Relaxed crystal structures

Hf5Si3N (P63/mcm), relaxed in r2SCAN:
{"group": "P6_3/mcm", "cell": {"a": 7.799, "c": 5.526}, "sites": [["Hf", "4d", "1/3", "2/3", 0], ["Hf", "6g", 0.2352, 0, 0.25], ["Si", "6g", 0.5948, 0, 0.25], ["N", "2b", 0, 0, 0]]}

Hf5Si3N (P63/mcm), relaxed in PBEsol:
{"group": "P6_3/mcm", "cell": {"a": 7.757, "c": 5.489}, "sites": [["Hf", "4d", "1/3", "2/3", 0], ["Hf", "6g", 0.2349, 0, 0.25], ["Si", "6g", 0.5946, 0, 0.25], ["N", "2b", 0, 0, 0]]}

HfTaRu2 (Fm-3m), relaxed in r2SCAN:
{"group": "Fm-3m", "cell": {"a": 6.38}, "sites": [["Hf", "4a", 0, 0, 0], ["Ta", "4b", 0.5, 0.5, 0.5], ["Ru", "8c", 0.25, 0.25, 0.25]]}

Hf3Ta2Si3N (P63/mcm), relaxed in r2SCAN:
{"group": "P6_3/mcm", "cell": {"a": 7.69, "c": 5.382}, "sites": [["Ta", "4d", "1/3", "2/3", 0], ["Hf", "6g", 0.2371, 0, 0.25], ["Si", "6g", 0.5918, 0, 0.25], ["N", "2b", 0, 0, 0]]}

Hf2W3Al (P63/mmc), relaxed in r2SCAN:
{"group": "P6_3/mmc", "cell": {"a": 5.28, "c": 8.831}, "sites": [["Hf", "4f", "1/3", "2/3", 0.0636], ["Al", "2a", 0, 0, 0], ["W", "6h", 0.8302, 0.6604, 0.25]]}

Hf3TaWSi3N (P-31m), relaxed in r2SCAN:
{"group": "P-31m", "cell": {"a": 7.647, "c": 5.334}, "sites": [["Ta", "2c", "1/3", "2/3", 0], ["W", "2d", "1/3", "2/3", 0.5], ["Hf", "6k", 0.2369, 0, 0.2494], ["Si", "6k", 0.5905, 0, 0.2607], ["N", "1a", 0, 0, 0], ["N", "1b", 0, 0, 0.5]]}

Hf2ReCo (Fm-3m), relaxed in r2SCAN:
{"group": "Fm-3m", "cell": {"a": 6.436}, "sites": [["Co", "4a", 0, 0, 0], ["Re", "4b", 0.5, 0.5, 0.5], ["Hf", "8c", 0.25, 0.25, 0.25]]}

Hf3Ta2Si3B (P63/mcm), relaxed in r2SCAN:
{"group": "P6_3/mcm", "cell": {"a": 7.811, "c": 5.354}, "sites": [["Ta", "4d", "1/3", "2/3", 0], ["Hf", "6g", 0.2491, 0, 0.25], ["Si", "6g", 0.5985, 0, 0.25], ["B", "2b", 0, 0, 0]]}

Hf3TaVSi3N (P-31m), relaxed in r2SCAN:
{"group": "P-31m", "cell": {"a": 7.632, "c": 5.27}, "sites": [["Ta", "2c", "1/3", "2/3", 0], ["V", "2d", "1/3", "2/3", 0.5], ["Hf", "6k", 0.2381, 0, 0.2489], ["Si", "6k", 0.5893, 0, 0.2658], ["N", "1a", 0, 0, 0], ["N", "1b", 0, 0, 0.5]]}

HfTaSi (Pnma), relaxed in r2SCAN:
{"group": "Pnma", "cell": {"a": 6.95, "b": 3.599, "c": 8.4}, "sites": [["Hf", "4c", 0.0418, 0.25, 0.1667], ["Ta", "4c", 0.1335, 0.25, 0.5603], ["Si", "4c", 0.7552, 0.25, 0.641]]}

Hf3TaWSi3N (P-31m), relaxed in PBEsol:
{"group": "P-31m", "cell": {"a": 7.614, "c": 5.309}, "sites": [["Ta", "2c", "1/3", "2/3", 0], ["W", "2d", "1/3", "2/3", 0.5], ["Hf", "6k", 0.2363, 0, 0.2497], ["Si", "6k", 0.5907, 0, 0.2599], ["N", "1a", 0, 0, 0], ["N", "1b", 0, 0, 0.5]]}

Hf3TaWSi3N (P-6c2), relaxed in r2SCAN:
{"group": "P-6c2", "cell": {"a": 7.651, "c": 5.329}, "sites": [["Ta", "2c", "1/3", "2/3", 0], ["W", "2e", "2/3", "1/3", 0], ["Hf", "6k", 0.2363, -0.0008, 0.25], ["Si", "6k", 0.5928, 0.0038, 0.25], ["N", "2a", 0, 0, 0]]}

Hf3TaWSi3N (P6322), relaxed in r2SCAN:
{"group": "P6_322", "cell": {"a": 7.653, "c": 5.326}, "sites": [["Ta", "2c", "1/3", "2/3", 0.25], ["W", "2d", "1/3", "2/3", 0.75], ["Hf", "6g", 0.237, 0, 0], ["Si", "6g", 0.5907, 0, 0], ["N", "2b", 0, 0, 0.25]]}
